Relaxed structures from a DFT study of a free-standing 0.22 nm thick (0001) film of NbSi2 (P6222); 1 atomic layer

They can include metastable forms, forms that only their symmetry keeps from distorting, and reference structures, such as a clean host or a free molecule. Many lattices were held, and may come from another functional.

A film (1 Nb and 2 Si atoms), relaxed in PBEsol:
3
Lattice="4.8062 0 0 2.4031 4.1623 0 0 0 15" pbc="T T F"
Si 3.623 0.698 7.459
Nb 1.293 2.041 7.461
Si 3.61 3.479 7.455

A film (1 Nb and 2 Si atoms), relaxed in r2SCAN:
3
Lattice="4.8062 0 0 2.4031 4.1623 0 0 0 15" pbc="T T F"
Si 3.606 0.693 7.5
Nb 1.202 2.081 7.5
Si 3.603 3.469 7.5

A film (1 Nb and 2 Si atoms, net moment 1.4 μB), relaxed in r2SCAN:
3
Lattice="4.8062 0 0 2.4031 4.1623 0 0 0 15" pbc="T T F"
Si 3.606 0.693 7.5
Nb 1.202 2.081 7.5
Si 3.603 3.469 7.5
